Co6VSi4 (P-6m2)

This crystal was built from Co6ZrSi4 (P-6m2; itself a constructed crystal) by replacing Zr by V.

Method
The geometry is from PBEsol (VASP, 500 eV cutoff) under symmetry constraints. Values from the machine-learned potential PET-OMat-S follow a separate relaxation.

Computing times, on virtual CPUs of a shared Intel Xeon server
Method | k-points | One run
PBEsol (VASP) | 6×6×10 | not given
r2SCAN (Quantum ESPRESSO) | 6×6×10 | 26 min on 16 CPUs
PET-OMat-S | n/a | under 1 s on 1 CPU
One run is the wall time to compute the 11-atom cell from scratch, at fixed geometry with those k-points, plus any analysis of its bands, orbitals and charges, which differs between methods.

The density of states is a broadened average over interpolated bands, and can be 20% or more from the value at the Fermi level itself. The spins were started parallel, and another order may lie lower.

Structure
The crystal is hexagonal (P-6m2). Its primitive cell in fractional coordinates:
a, b, c = 6.451, 6.451, 3.432 Å; α, β, γ = 90°, 90°, 120°
Si 0.3333 0.6667 0
Si 0.8073 0.1927 0.5
Si 0.3854 0.1927 0.5
Si 0.8073 0.6146 0.5
Co 0.5341 0.4659 0
Co 0.9318 0.4659 0
Co 0.5341 0.0682 0
Co 0.1996 0.8004 0.5
Co 0.6008 0.8004 0.5
Co 0.1996 0.3992 0.5
V 0 0 0

Properties
Property | PBEsol | PET-OMat-S
Formation energy (eV/atom) | −0.478 | −0.427
Spin moment per atom (μB) | 0.19 | n/a
Volume per atom (Å³) | 11.24 | 11.54
Bulk modulus (GPa) | n/a | 211
Density of states within 0.4 eV of E_F (states/eV per atom) | 0.98 | n/a

It has no band gap in PBEsol, and the states at the Fermi level are mainly Co d and V d.

Stability
At 0 K, PET-OMat-S finds it unstable, with imaginary vibration in a supercell of 22 atoms (down to 362i cm⁻¹).